Relaxed structures from a DFT study of the bcc Mo(110) / 12.5 Cl atoms per nm² / bcc Mo(110) junction

They can include metastable forms and reference structures, such as a clean host or a free molecule. Learned potentials proposed many of the starting structures, and made any amorphous part.

The stack (Cl7Mo80), relaxed in r2SCAN under constraints:
87
Lattice="7.7178 0 0 2.5726 7.2764 0 0 0 38" pbc="T T F"
Mo 3.859 0 6.5
Mo 1.286 0.91 6.5
Mo 6.431 1.819 6.5
Mo 3.859 2.729 6.5
Mo 1.286 3.638 6.5
Mo 6.431 4.548 6.5
Mo 3.859 5.457 6.5
Mo 9.004 6.367 6.5
Mo 0 0 8.728
Mo 5.145 0.91 8.728
Mo 2.573 1.819 8.728
Mo 7.718 2.729 8.728
Mo 5.145 3.638 8.728
Mo 2.573 4.548 8.728
Mo 7.718 5.457 8.728
Mo 5.145 6.367 8.728
Mo 3.86 0.003 10.949
Mo 3.857 5.457 10.948
Mo 1.286 0.909 10.962
Mo 6.437 1.816 10.958
Mo 3.862 2.726 10.95
Mo 1.288 3.633 10.958
Mo 6.427 4.551 10.969
Mo 9.004 6.362 10.95
Mo 5.161 0.917 13.182
Mo 2.589 1.822 13.196
Mo 7.734 2.706 13.234
Mo 5.16 3.645 13.178
Mo 2.561 4.535 13.183
Mo 7.705 5.443 13.178
Mo 5.14 6.377 13.209
Mo 10.282 7.259 13.195
Mo 3.864 2.64 15.336
Mo 3.898 5.465 15.294
Mo 9.085 6.332 15.338
Mo 6.41 7.241 15.294
Mo 6.34 1.881 15.351
Mo 8.977 3.746 15.353
Mo 6.472 4.489 15.376
Mo 1.29 0.907 15.456
Cl 7.17 0.54 17.278
Cl 2.247 2.517 17.28
Cl 5.552 5.79 17.292
Cl 1.631 0.451 20.277
Cl 5.196 0.846 20.269
Cl 6.785 4.078 20.274
Cl 2.644 4.498 20.268
Mo 3.42 0.651 22.132
Mo 5.989 2.468 22.131
Mo 8.568 4.292 22.132
Mo 3.419 6.107 22.131
Mo 0.824 1.596 22.323
Mo 3.444 3.344 22.32
Mo 5.969 5.234 22.321
Mo 8.589 6.982 22.32
Mo 7.278 0.651 24.377
Mo 4.718 1.543 24.417
Mo 2.133 2.47 24.378
Mo 7.266 3.398 24.416
Mo 4.706 4.289 24.376
Mo 2.146 5.182 24.418
Mo 7.279 6.108 24.377
Mo 4.693 7.035 24.417
Mo 3.419 0.651 26.62
Mo 5.992 2.471 26.619
Mo 8.565 4.29 26.62
Mo 5.992 5.199 26.65
Mo 3.42 6.109 26.619
Mo 0.846 1.562 26.65
Mo 3.419 3.38 26.65
Mo 8.565 7.018 26.651
Mo 7.278 0.652 28.861
Mo 4.705 1.562 28.861
Mo 2.133 2.471 28.861
Mo 7.278 3.381 28.861
Mo 4.705 4.29 28.861
Mo 2.133 5.2 28.861
Mo 7.278 6.109 28.861
Mo 4.705 7.019 28.861
Mo 3.419 0.652 31.089
Mo 0.847 1.562 31.089
Mo 5.992 2.471 31.089
Mo 3.419 3.381 31.089
Mo 8.564 4.29 31.089
Mo 5.992 5.2 31.089
Mo 3.419 6.109 31.089
Mo 8.564 7.019 31.089

The stack (Cl7Mo80), relaxed in r2SCAN under constraints:
87
Lattice="7.7178 0 0 2.5726 7.2764 0 0 0 38" pbc="T T F"
Mo 3.859 0 6.5
Mo 1.286 0.91 6.5
Mo 6.431 1.819 6.5
Mo 3.859 2.729 6.5
Mo 1.286 3.638 6.5
Mo 6.431 4.548 6.5
Mo 3.859 5.457 6.5
Mo 9.004 6.367 6.5
Mo 0 0 8.728
Mo 5.145 0.91 8.728
Mo 2.573 1.819 8.728
Mo 7.718 2.729 8.728
Mo 5.145 3.638 8.728
Mo 2.573 4.548 8.728
Mo 7.718 5.457 8.728
Mo 5.145 6.367 8.728
Mo 6.43 4.546 10.949
Mo 9.006 6.368 10.948
Mo 1.285 0.915 10.957
Mo 6.43 1.822 10.951
Mo 3.854 2.733 10.958
Mo 1.288 3.639 10.963
Mo 3.86 5.463 10.951
Mo 6.437 7.275 10.971
Mo 0.011 0.015 13.184
Mo 5.131 0.906 13.178
Mo 2.557 1.844 13.233
Mo 7.702 2.729 13.196
Mo 5.13 3.633 13.183
Mo 2.581 4.568 13.195
Mo 7.723 5.45 13.21
Mo 5.158 6.384 13.178
Mo 6.428 1.91 15.336
Mo 3.952 2.669 15.35
Mo 6.455 4.586 15.296
Mo 3.779 5.494 15.337
Mo 8.964 6.36 15.295
Mo 3.819 0.061 15.376
Mo 1.315 0.804 15.351
Mo 9.002 3.643 15.457
Cl 8.05 2.033 17.281
Cl 3.122 4.005 17.28
Cl 7.305 6.046 17.301
Cl 3.315 0.818 20.466
Cl 6.888 1.196 20.485
Cl 8.466 4.447 20.469
Cl 4.339 4.85 20.484
Mo 5.106 0.998 22.336
Mo 7.689 2.826 22.337
Mo 2.536 4.638 22.337
Mo 5.119 6.466 22.335
Mo 7.709 0.058 22.533
Mo 2.516 1.95 22.528
Mo 5.137 3.697 22.533
Mo 7.659 5.589 22.526
Mo 3.814 0.112 24.626
Mo 1.254 1.004 24.583
Mo 6.412 1.896 24.621
Mo 3.826 2.823 24.584
Mo 8.959 3.75 24.623
Mo 6.399 4.643 24.583
Mo 3.839 5.534 24.622
Mo 8.971 6.461 24.583
Mo 5.113 1.005 26.825
Mo 7.685 2.824 26.824
Mo 2.54 4.643 26.825
Mo 5.113 6.462 26.824
Mo 7.685 0.095 26.854
Mo 2.54 1.915 26.855
Mo 5.113 3.733 26.854
Mo 7.686 5.553 26.855
Mo 3.826 0.097 29.066
Mo 1.254 1.007 29.066
Mo 6.399 1.916 29.066
Mo 3.826 2.826 29.066
Mo 8.971 3.735 29.066
Mo 6.399 4.645 29.066
Mo 3.826 5.554 29.066
Mo 8.971 6.464 29.066
Mo 7.685 0.097 31.294
Mo 5.112 1.007 31.294
Mo 2.54 1.916 31.294
Mo 7.685 2.826 31.294
Mo 5.112 3.735 31.294
Mo 2.54 4.645 31.294
Mo 7.685 5.554 31.294
Mo 5.112 6.464 31.294

The stack (Cl7Mo80), relaxed in r2SCAN under constraints:
87
Lattice="7.7178 0 0 2.5726 7.2764 0 0 0 38" pbc="T T F"
Mo 3.859 0 6.5
Mo 1.286 0.91 6.5
Mo 6.431 1.819 6.5
Mo 3.859 2.729 6.5
Mo 1.286 3.638 6.5
Mo 6.431 4.548 6.5
Mo 3.859 5.457 6.5
Mo 9.004 6.367 6.5
Mo 0 0 8.728
Mo 5.145 0.91 8.728
Mo 2.573 1.819 8.728
Mo 7.718 2.729 8.728
Mo 5.145 3.638 8.728
Mo 2.573 4.548 8.728
Mo 7.718 5.457 8.728
Mo 5.145 6.367 8.728
Mo 6.43 1.816 10.949
Mo 1.288 3.638 10.948
Mo 3.853 0.003 10.958
Mo 1.287 0.909 10.962
Mo 3.859 2.734 10.951
Mo 6.436 4.545 10.97
Mo 3.857 5.462 10.957
Mo 9.002 6.369 10.951
Mo 5.129 0.903 13.183
Mo 2.58 1.838 13.196
Mo 7.722 2.72 13.21
Mo 5.157 3.653 13.178
Mo 2.583 4.561 13.184
Mo 7.701 5.451 13.178
Mo 5.129 6.39 13.233
Mo 10.273 7.275 13.197
Mo 6.453 1.854 15.296
Mo 3.778 2.762 15.338
Mo 8.964 3.629 15.296
Mo 8.999 6.454 15.336
Mo 6.391 4.605 15.378
Mo 3.887 5.349 15.352
Mo 6.523 7.214 15.35
Mo 1.283 0.911 15.455
Cl 3.12 1.276 17.278
Cl 7.309 3.306 17.299
Cl 2.901 6.579 17.28
Cl 1.017 1.277 20.506
Cl 4.61 1.672 20.517
Cl 6.158 4.921 20.507
Cl 2.019 5.297 20.517
Mo 2.809 1.466 22.371
Mo 5.388 3.291 22.371
Mo 7.951 5.103 22.372
Mo 2.814 6.927 22.37
Mo 5.409 0.523 22.566
Mo 7.931 2.415 22.563
Mo 2.835 4.16 22.566
Mo 5.358 6.055 22.563
Mo 6.67 1.468 24.619
Mo 1.525 3.287 24.619
Mo 4.097 5.106 24.619
Mo 6.67 6.926 24.62
Mo 1.512 0.576 24.659
Mo 4.11 2.36 24.657
Mo 6.657 4.214 24.66
Mo 9.255 5.998 24.657
Mo 5.384 0.558 26.891
Mo 2.811 1.468 26.861
Mo 7.956 2.378 26.892
Mo 5.384 3.287 26.861
Mo 2.811 4.196 26.891
Mo 7.956 5.106 26.861
Mo 5.383 6.016 26.892
Mo 2.811 6.925 26.861
Mo 1.525 0.558 29.103
Mo 6.67 1.468 29.103
Mo 4.097 2.377 29.103
Mo 1.525 3.287 29.103
Mo 6.67 4.196 29.103
Mo 4.097 5.106 29.103
Mo 9.243 6.016 29.103
Mo 6.67 6.925 29.103
Mo 5.384 0.558 31.331
Mo 2.811 1.468 31.331
Mo 7.956 2.377 31.331
Mo 5.384 3.287 31.331
Mo 2.811 4.196 31.331
Mo 7.956 5.106 31.331
Mo 5.384 6.016 31.331
Mo 2.811 6.925 31.331

The stack (Cl7Mo80), relaxed in r2SCAN under constraints:
87
Lattice="7.7178 0 0 2.5726 7.2764 0 0 0 38" pbc="T T F"
Mo 3.859 0 6.5
Mo 1.286 0.91 6.5
Mo 6.431 1.819 6.5
Mo 3.859 2.729 6.5
Mo 1.286 3.638 6.5
Mo 6.431 4.548 6.5
Mo 3.859 5.457 6.5
Mo 9.004 6.367 6.5
Mo 0 0 8.728
Mo 5.145 0.91 8.728
Mo 2.573 1.819 8.728
Mo 7.718 2.729 8.728
Mo 5.145 3.638 8.728
Mo 2.573 4.548 8.728
Mo 7.718 5.457 8.728
Mo 5.145 6.367 8.728
Mo 6.429 1.823 10.947
Mo 8.999 3.643 10.935
Mo 3.853 5.459 10.948
Mo 1.285 0.909 10.967
Mo 3.861 2.729 10.967
Mo 6.43 4.55 10.964
Mo 9.003 6.369 10.964
Mo 6.432 7.273 10.952
Mo 2.556 1.841 13.144
Mo 0.017 0.003 13.183
Mo 5.149 0.898 13.219
Mo 7.712 2.745 13.21
Mo 5.137 3.623 13.184
Mo 2.557 4.557 13.208
Mo 7.708 5.47 13.195
Mo 5.151 6.359 13.218
Mo 3.805 0.08 15.286
Mo 6.467 1.817 15.31
Mo 1.335 3.567 15.287
Mo 3.845 5.422 15.31
Mo 1.239 0.914 15.368
Mo 3.864 2.774 15.365
Mo 6.411 4.56 15.452
Mo 8.992 6.384 15.452
Cl 5.517 2.935 17.318
Cl 7.236 6.134 17.277
Cl 3.107 6.691 17.318
Cl 3.455 0.861 20.105
Cl 7.039 1.246 20.123
Cl 8.62 4.475 20.109
Cl 4.473 4.888 20.123
Mo 5.25 1.041 21.974
Mo 7.829 2.866 21.977
Mo 2.681 4.682 21.977
Mo 5.26 6.506 21.973
Mo 0.134 0.098 22.168
Mo 2.659 1.99 22.168
Mo 5.281 3.737 22.168
Mo 7.804 5.629 22.164
Mo 1.397 1.044 24.223
Mo 3.97 2.864 24.224
Mo 6.543 4.683 24.222
Mo 9.114 6.501 24.223
Mo 3.957 0.152 24.264
Mo 6.554 1.936 24.262
Mo 1.384 3.79 24.264
Mo 3.983 5.575 24.262
Mo 0.111 0.133 26.496
Mo 5.256 1.043 26.467
Mo 2.684 1.953 26.497
Mo 7.829 2.863 26.466
Mo 5.257 3.772 26.497
Mo 2.684 4.682 26.467
Mo 7.829 5.592 26.497
Mo 5.257 6.501 26.466
Mo 3.97 0.133 28.709
Mo 1.398 1.043 28.709
Mo 6.543 1.952 28.709
Mo 3.97 2.862 28.709
Mo 1.398 3.771 28.709
Mo 6.543 4.681 28.709
Mo 3.97 5.591 28.709
Mo 9.116 6.5 28.709
Mo 0.111 0.133 30.937
Mo 5.257 1.043 30.937
Mo 2.684 1.952 30.937
Mo 7.829 2.862 30.937
Mo 5.257 3.771 30.937
Mo 2.684 4.681 30.937
Mo 7.829 5.591 30.937
Mo 5.257 6.5 30.937

The stack (Cl7Mo80), relaxed in r2SCAN under constraints:
87
Lattice="7.7178 0 0 2.5726 7.2764 0 0 0 38" pbc="T T F"
Mo 3.859 0 6.5
Mo 1.286 0.91 6.5
Mo 6.431 1.819 6.5
Mo 3.859 2.729 6.5
Mo 1.286 3.638 6.5
Mo 6.431 4.548 6.5
Mo 3.859 5.457 6.5
Mo 9.004 6.367 6.5
Mo 0 0 8.728
Mo 5.145 0.91 8.728
Mo 2.573 1.819 8.728
Mo 7.718 2.729 8.728
Mo 5.145 3.638 8.728
Mo 2.573 4.548 8.728
Mo 7.718 5.457 8.728
Mo 5.145 6.367 8.728
Mo 9.005 6.371 10.947
Mo 1.294 0.904 10.951
Mo 6.427 1.821 10.96
Mo 3.861 2.724 10.955
Mo 1.287 3.635 10.956
Mo 6.428 4.556 10.959
Mo 3.856 5.457 10.964
Mo 6.429 7.275 10.955
Mo 5.158 0.926 13.194
Mo 2.592 1.809 13.204
Mo 7.749 2.727 13.151
Mo 5.135 3.642 13.219
Mo 2.559 4.557 13.172
Mo 7.682 5.459 13.175
Mo 5.131 6.365 13.239
Mo 2.575 7.271 13.196
Mo 1.182 0.969 15.319
Mo 3.782 2.797 15.333
Mo 1.302 3.62 15.31
Mo 6.506 4.484 15.284
Mo 9.034 6.351 15.272
Mo 6.395 1.842 15.362
Mo 6.492 7.274 15.448
Mo 3.881 5.447 15.487
Cl 4.74 1.632 17.309
Cl 5.744 5.652 17.293
Cl 2.762 6.843 17.293
Cl 6.345 0.401 20.287
Cl 2.211 0.796 20.262
Cl 3.774 4.042 20.267
Cl 7.368 4.423 20.265
Mo 0.424 0.603 22.132
Mo 2.99 2.418 22.127
Mo 5.569 4.243 22.128
Mo 8.132 6.054 22.132
Mo 5.538 1.549 22.328
Mo 8.164 3.292 22.324
Mo 2.971 5.183 22.323
Mo 5.589 6.931 22.32
Mo 4.278 0.602 24.377
Mo 1.719 1.494 24.418
Mo 6.851 2.42 24.379
Mo 4.266 3.349 24.416
Mo 1.707 4.239 24.377
Mo 6.864 5.132 24.418
Mo 4.279 6.059 24.378
Mo 9.411 6.985 24.415
Mo 0.42 0.602 26.619
Mo 5.564 1.512 26.648
Mo 2.992 2.421 26.619
Mo 8.137 3.33 26.65
Mo 5.565 4.24 26.619
Mo 2.992 5.151 26.649
Mo 8.137 6.059 26.618
Mo 5.565 6.968 26.65
Mo 4.278 0.603 28.86
Mo 1.706 1.512 28.86
Mo 6.851 2.422 28.86
Mo 4.278 3.331 28.86
Mo 1.706 4.241 28.86
Mo 6.851 5.15 28.86
Mo 4.278 6.06 28.86
Mo 9.423 6.969 28.86
Mo 0.419 0.603 31.088
Mo 5.564 1.512 31.088
Mo 2.992 2.422 31.088
Mo 8.137 3.331 31.088
Mo 5.564 4.241 31.088
Mo 2.992 5.15 31.088
Mo 8.137 6.06 31.088
Mo 5.564 6.969 31.088

The stack (Cl7Mo80), relaxed in r2SCAN under constraints:
87
Lattice="7.7178 0 0 2.5726 7.2764 0 0 0 38" pbc="T T F"
Mo 3.859 0 6.5
Mo 1.286 0.91 6.5
Mo 6.431 1.819 6.5
Mo 3.859 2.729 6.5
Mo 1.286 3.638 6.5
Mo 6.431 4.548 6.5
Mo 3.859 5.457 6.5
Mo 9.004 6.367 6.5
Mo 0 0 8.728
Mo 5.145 0.91 8.728
Mo 2.573 1.819 8.728
Mo 7.718 2.729 8.728
Mo 5.145 3.638 8.728
Mo 2.573 4.548 8.728
Mo 7.718 5.457 8.728
Mo 5.145 6.367 8.728
Mo 1.285 0.906 10.949
Mo 3.861 2.728 10.948
Mo 3.859 0 10.961
Mo 6.432 1.824 10.95
Mo 1.291 3.635 10.969
Mo 6.429 4.553 10.957
Mo 3.856 5.459 10.95
Mo 8.998 6.37 10.958
Mo 5.153 0.927 13.196
Mo 2.577 1.809 13.21
Mo 7.729 2.742 13.176
Mo 5.156 3.65 13.183
Mo 2.558 4.541 13.176
Mo 7.701 5.481 13.231
Mo 5.129 6.364 13.197
Mo 10.275 7.269 13.183
Mo 1.309 0.944 15.295
Mo 6.348 1.853 15.338
Mo 3.82 2.719 15.295
Mo 3.855 5.546 15.337
Mo 9.096 6.305 15.349
Mo 8.96 3.701 15.368
Mo 6.458 4.439 15.351
Mo 3.857 0 15.46
Cl 5.705 0.357 17.282
Cl 2.148 2.423 17.282
Cl 5.477 5.654 17.284
Cl 3.2 0.858 20.096
Cl 5.751 2.71 20.08
Cl 8.326 4.523 20.076
Cl 3.177 6.345 20.08
Mo 1.373 0.719 21.945
Mo 3.943 2.537 21.946
Mo 6.519 4.355 21.943
Mo 9.09 6.173 21.943
Mo 6.611 1.488 22.053
Mo 1.466 3.306 22.051
Mo 4.037 5.125 22.054
Mo 6.615 6.938 22.062
Mo 5.287 0.63 24.15
Mo 7.858 2.45 24.148
Mo 2.712 4.269 24.148
Mo 5.285 6.086 24.15
Mo 2.719 1.539 24.174
Mo 5.291 3.357 24.174
Mo 7.866 5.175 24.178
Mo 2.72 6.997 24.174
Mo 1.44 0.618 26.397
Mo 6.584 1.527 26.412
Mo 4.012 2.437 26.397
Mo 1.439 3.345 26.412
Mo 6.585 4.256 26.397
Mo 4.011 5.165 26.412
Mo 9.158 6.075 26.397
Mo 6.584 6.984 26.412
Mo 5.299 0.616 28.631
Mo 2.726 1.525 28.631
Mo 7.871 2.435 28.631
Mo 5.299 3.345 28.631
Mo 2.726 4.254 28.631
Mo 7.871 5.164 28.631
Mo 5.299 6.073 28.631
Mo 2.726 6.983 28.631
Mo 1.44 0.616 30.859
Mo 6.585 1.525 30.859
Mo 4.012 2.435 30.859
Mo 1.44 3.345 30.859
Mo 6.585 4.254 30.859
Mo 4.012 5.164 30.859
Mo 9.157 6.073 30.859
Mo 6.585 6.983 30.859

The stack (Cl7Mo80), relaxed in r2SCAN under constraints:
87
Lattice="7.7178 0 0 2.5726 7.2764 0 0 0 38" pbc="T T F"
Mo 3.859 0 6.5
Mo 1.286 0.91 6.5
Mo 6.431 1.819 6.5
Mo 3.859 2.729 6.5
Mo 1.286 3.638 6.5
Mo 6.431 4.548 6.5
Mo 3.859 5.457 6.5
Mo 9.004 6.367 6.5
Mo 0 0 8.728
Mo 5.145 0.91 8.728
Mo 2.573 1.819 8.728
Mo 7.718 2.729 8.728
Mo 5.145 3.638 8.728
Mo 2.573 4.548 8.728
Mo 7.718 5.457 8.728
Mo 5.145 6.367 8.728
Mo 1.286 0.913 10.949
Mo 3.853 2.734 10.949
Mo 6.426 4.548 10.949
Mo 9.007 6.36 10.942
Mo 3.861 0.001 10.96
Mo 6.434 1.818 10.96
Mo 9.003 3.638 10.962
Mo 3.861 5.46 10.961
Mo 5.134 0.928 13.145
Mo 2.563 1.832 13.217
Mo 7.702 2.727 13.182
Mo 5.132 3.65 13.216
Mo 2.572 4.55 13.21
Mo 7.72 5.463 13.201
Mo 5.154 6.383 13.183
Mo 10.282 7.272 13.202
Mo 1.274 0.853 15.318
Mo 3.928 2.63 15.346
Mo 6.486 4.539 15.318
Mo 8.979 6.401 15.254
Mo 3.8 0.048 15.354
Mo 6.408 1.893 15.35
Mo 8.927 3.696 15.413
Mo 3.831 5.551 15.415
Cl 3.005 3.938 17.236
Cl 8.015 1.971 17.305
Cl 5.766 5.836 17.306
Cl 3.04 1.178 19.708
Cl 5.606 2.993 19.709
Cl 8.184 4.814 19.708
Cl 3.037 6.631 19.707
Mo 1.228 1.01 21.566
Mo 3.8 2.829 21.565
Mo 6.373 4.648 21.566
Mo 8.946 6.467 21.567
Mo 6.467 1.778 21.676
Mo 1.322 3.598 21.676
Mo 3.895 5.417 21.676
Mo 6.467 7.236 21.676
Mo 0.003 0.01 23.796
Mo 5.142 0.921 23.769
Mo 2.576 1.829 23.796
Mo 7.714 2.74 23.77
Mo 5.149 3.649 23.796
Mo 2.57 4.559 23.769
Mo 7.721 5.468 23.796
Mo 5.142 6.379 23.77
Mo 1.297 0.908 26.017
Mo 6.442 1.816 26.032
Mo 3.87 2.727 26.017
Mo 1.296 3.636 26.032
Mo 6.442 4.546 26.017
Mo 3.869 5.455 26.032
Mo 9.015 6.365 26.017
Mo 6.442 7.274 26.032
Mo 5.158 0.903 28.25
Mo 2.585 1.813 28.25
Mo 7.73 2.722 28.25
Mo 5.158 3.632 28.25
Mo 2.585 4.541 28.25
Mo 7.73 5.451 28.25
Mo 5.158 6.36 28.25
Mo 2.585 7.27 28.25
Mo 1.299 0.903 30.478
Mo 6.444 1.813 30.478
Mo 3.871 2.722 30.478
Mo 1.299 3.632 30.478
Mo 6.444 4.541 30.478
Mo 3.871 5.451 30.478
Mo 9.017 6.36 30.478
Mo 6.444 7.27 30.478

The stack (Cl7Mo80), relaxed in r2SCAN under constraints:
87
Lattice="7.7178 0 0 2.5726 7.2764 0 0 0 38" pbc="T T F"
Mo 3.859 0 6.5
Mo 1.286 0.91 6.5
Mo 6.431 1.819 6.5
Mo 3.859 2.729 6.5
Mo 1.286 3.638 6.5
Mo 6.431 4.548 6.5
Mo 3.859 5.457 6.5
Mo 9.004 6.367 6.5
Mo 0 0 8.728
Mo 5.145 0.91 8.728
Mo 2.573 1.819 8.728
Mo 7.718 2.729 8.728
Mo 5.145 3.638 8.728
Mo 2.573 4.548 8.728
Mo 7.718 5.457 8.728
Mo 5.145 6.367 8.728
Mo 6.43 1.823 10.947
Mo 9.001 3.642 10.935
Mo 3.854 5.458 10.947
Mo 1.286 0.908 10.967
Mo 3.862 2.727 10.966
Mo 6.431 4.549 10.963
Mo 9.004 6.368 10.964
Mo 6.433 7.272 10.951
Mo 2.559 1.838 13.142
Mo 0.019 0.002 13.179
Mo 5.15 0.896 13.218
Mo 7.714 2.742 13.21
Mo 5.138 3.621 13.181
Mo 2.559 4.554 13.209
Mo 7.71 5.468 13.192
Mo 5.154 6.357 13.218
Mo 3.809 0.074 15.287
Mo 6.466 1.816 15.311
Mo 1.339 3.563 15.288
Mo 3.848 5.424 15.312
Mo 1.244 0.912 15.364
Mo 3.867 2.771 15.361
Mo 6.408 4.552 15.444
Mo 9.002 6.386 15.444
Cl 5.512 2.941 17.322
Cl 7.262 6.099 17.261
Cl 3.104 6.699 17.322
Cl 5.316 0.659 20.168
Cl 7.893 2.473 20.154
Cl 2.743 4.292 20.152
Cl 5.316 6.113 20.169
Mo 7.131 0.817 22.026
Mo 1.985 2.639 22.02
Mo 4.557 4.455 22.026
Mo 7.132 6.274 22.024
Mo 1.889 0.048 22.139
Mo 4.463 1.868 22.139
Mo 7.038 3.684 22.134
Mo 9.609 5.502 22.134
Mo 3.216 0.905 24.229
Mo 5.79 2.723 24.23
Mo 8.362 4.542 24.228
Mo 3.216 6.361 24.23
Mo 8.355 1.815 24.257
Mo 3.21 3.634 24.257
Mo 5.783 5.452 24.255
Mo 8.356 7.271 24.256
Mo 1.917 0.008 26.493
Mo 7.062 0.917 26.479
Mo 4.49 1.827 26.493
Mo 1.916 2.736 26.478
Mo 7.062 3.646 26.493
Mo 4.489 4.555 26.479
Mo 9.635 5.465 26.493
Mo 7.062 6.374 26.478
Mo 5.773 0.012 28.713
Mo 3.201 0.921 28.713
Mo 8.346 1.831 28.713
Mo 5.773 2.74 28.713
Mo 3.201 3.65 28.713
Mo 8.346 4.559 28.713
Mo 5.773 5.469 28.713
Mo 3.201 6.378 28.713
Mo 1.914 0.012 30.941
Mo 7.06 0.921 30.941
Mo 4.487 1.831 30.941
Mo 1.914 2.74 30.941
Mo 7.06 3.65 30.941
Mo 4.487 4.559 30.941
Mo 9.632 5.469 30.941
Mo 7.06 6.378 30.941

The stack (Cl7Mo80), relaxed in r2SCAN under constraints:
87
Lattice="7.7178 0 0 2.5726 7.2764 0 0 0 38" pbc="T T F"
Mo 3.859 0 6.5
Mo 1.286 0.91 6.5
Mo 6.431 1.819 6.5
Mo 3.859 2.729 6.5
Mo 1.286 3.638 6.5
Mo 6.431 4.548 6.5
Mo 3.859 5.457 6.5
Mo 9.004 6.367 6.5
Mo 0 0 8.728
Mo 5.145 0.91 8.728
Mo 2.573 1.819 8.728
Mo 7.718 2.729 8.728
Mo 5.145 3.638 8.728
Mo 2.573 4.548 8.728
Mo 7.718 5.457 8.728
Mo 5.145 6.367 8.728
Mo 1.287 0.91 10.95
Mo 9.001 3.641 10.947
Mo 6.429 4.545 10.95
Mo 3.859 5.463 10.948
Mo 6.432 1.816 10.957
Mo 3.853 2.733 10.969
Mo 9.002 6.369 10.961
Mo 6.435 7.275 10.957
Mo 0.013 0.006 13.195
Mo 5.158 0.892 13.232
Mo 2.585 1.83 13.176
Mo 7.704 2.72 13.182
Mo 5.129 3.628 13.176
Mo 2.565 4.561 13.207
Mo 7.707 5.444 13.194
Mo 5.158 6.379 13.18
Mo 3.763 0.068 15.348
Mo 1.287 0.827 15.333
Mo 6.4 1.934 15.349
Mo 1.322 3.652 15.29
Mo 6.508 4.519 15.335
Mo 3.833 5.428 15.291
Mo 3.895 2.677 15.375
Mo 9.002 6.372 15.456
Cl 7.388 0.718 17.279
Cl 2.972 3.983 17.292
Cl 7.152 6.009 17.277
Cl 1.534 0.376 20.349
Cl 6.847 4.13 20.35
Cl 8.42 7.184 20.436
Cl 3.867 2.709 20.509
Mo 7.528 0.342 22.269
Mo 2.235 2.059 22.309
Mo 5.017 4.034 22.311
Mo 7.449 5.742 22.269
Mo 4.927 1.216 22.367
Mo 7.581 2.983 22.397
Mo 4.943 6.575 22.395
Mo 2.381 4.813 22.453
Mo 3.659 0.286 24.471
Mo 6.219 2.096 24.473
Mo 3.649 3.019 24.508
Mo 8.799 3.931 24.494
Mo 3.641 5.742 24.494
Mo 8.789 6.666 24.504
Mo 1.076 1.186 24.56
Mo 6.235 4.834 24.558
Mo 7.51 0.287 26.736
Mo 4.935 1.197 26.748
Mo 2.366 2.102 26.734
Mo 4.941 3.923 26.735
Mo 7.513 5.746 26.736
Mo 7.51 3.015 26.768
Mo 2.364 4.833 26.76
Mo 4.937 6.651 26.767
Mo 3.651 0.286 28.973
Mo 1.079 1.196 28.973
Mo 6.224 2.105 28.973
Mo 3.651 3.015 28.973
Mo 8.796 3.924 28.973
Mo 6.224 4.834 28.973
Mo 3.651 5.744 28.973
Mo 8.796 6.653 28.973
Mo 7.51 0.286 31.201
Mo 4.937 1.196 31.201
Mo 2.365 2.105 31.201
Mo 7.51 3.015 31.201
Mo 4.937 3.924 31.201
Mo 2.365 4.834 31.201
Mo 7.51 5.744 31.201
Mo 4.937 6.653 31.201

The stack (Cl7Mo80), relaxed in r2SCAN under constraints:
87
Lattice="7.7178 0 0 2.5726 7.2764 0 0 0 38" pbc="T T F"
Mo 3.859 0 6.5
Mo 1.286 0.91 6.5
Mo 6.431 1.819 6.5
Mo 3.859 2.729 6.5
Mo 1.286 3.638 6.5
Mo 6.431 4.548 6.5
Mo 3.859 5.457 6.5
Mo 9.004 6.367 6.5
Mo 0 0 8.728
Mo 5.145 0.91 8.728
Mo 2.573 1.819 8.728
Mo 7.718 2.729 8.728
Mo 5.145 3.638 8.728
Mo 2.573 4.548 8.728
Mo 7.718 5.457 8.728
Mo 5.145 6.367 8.728
Mo 3.857 2.727 10.944
Mo 6.428 4.547 10.947
Mo 3.859 5.46 10.95
Mo 3.859 0.005 10.96
Mo 1.286 0.904 10.957
Mo 6.434 1.819 10.952
Mo 1.291 3.634 10.973
Mo 8.998 6.371 10.955
Mo 5.157 0.924 13.194
Mo 2.587 1.799 13.245
Mo 7.729 2.734 13.183
Mo 5.169 3.644 13.171
Mo 2.563 4.518 13.159
Mo 7.707 5.481 13.203
Mo 5.119 6.365 13.182
Mo 2.573 7.273 13.202
Mo 6.375 1.824 15.337
Mo 8.956 3.701 15.325
Mo 6.446 4.462 15.307
Mo 3.881 5.463 15.299
Mo 9.046 6.3 15.329
Mo 1.318 0.949 15.413
Mo 3.848 2.783 15.354
Mo 6.47 7.236 15.419
Cl 5.664 0.339 17.275
Cl 2.21 2.664 17.317
Cl 4.769 6.658 17.278
Cl 0.328 0.805 20.132
Cl 6.488 3.596 20.121
Cl 3.778 1.351 20.164
Cl 3.42 4.684 20.156
Mo 4.559 3.129 21.864
Mo 2.038 1.27 22.045
Mo 7.223 2.178 22.096
Mo 7.144 4.921 22.12
Mo 9.73 6.75 22.092
Mo 4.635 0.236 22.159
Mo 2.046 4.069 22.211
Mo 4.577 5.786 22.222
Mo 5.881 1.285 24.205
Mo 0.728 0.346 24.28
Mo 3.32 2.173 24.257
Mo 8.445 3.061 24.268
Mo 5.897 4.003 24.256
Mo 3.32 4.887 24.286
Mo 8.47 5.803 24.333
Mo 5.9 6.747 24.291
Mo 4.602 0.357 26.515
Mo 2.03 1.265 26.51
Mo 7.175 2.174 26.504
Mo 4.605 3.077 26.496
Mo 2.034 3.982 26.525
Mo 7.177 4.902 26.51
Mo 4.605 5.81 26.52
Mo 9.749 6.725 26.499
Mo 0.744 0.353 28.737
Mo 5.889 1.263 28.737
Mo 3.316 2.173 28.737
Mo 8.462 3.082 28.737
Mo 5.889 3.992 28.737
Mo 3.316 4.901 28.737
Mo 8.462 5.811 28.737
Mo 5.889 6.72 28.737
Mo 4.603 0.353 30.965
Mo 2.03 1.263 30.965
Mo 7.175 2.173 30.965
Mo 4.603 3.082 30.965
Mo 2.03 3.992 30.965
Mo 7.175 4.901 30.965
Mo 4.603 5.811 30.965
Mo 9.748 6.72 30.965
